Relaxed structures from a DFT study of a free-standing 0.48 nm thick (111) film of Nb (Im-3m); 5 atomic layers

They can include metastable forms, forms that only their symmetry keeps from distorting, and reference structures, such as a clean host or a free molecule. Many lattices were held, and may come from another functional.

A film (5 Nb atoms), relaxed in PBEsol:
5
Lattice="4.695 0 0 2.3475 4.066 0 0 0 18.8" pbc="T T F"
Nb 2.347 1.355 7.741
Nb 0 0 8.557
Nb 4.695 2.711 9.4
Nb 2.347 1.355 10.243
Nb 0 0 11.059

A film (5 Nb atoms), relaxed in r2SCAN:
5
Lattice="4.695 0 0 2.3475 4.066 0 0 0 18.8" pbc="T T F"
Nb 2.347 1.355 7.731
Nb 0 0 8.547
Nb 4.695 2.711 9.4
Nb 2.347 1.355 10.253
Nb 0 0 11.069
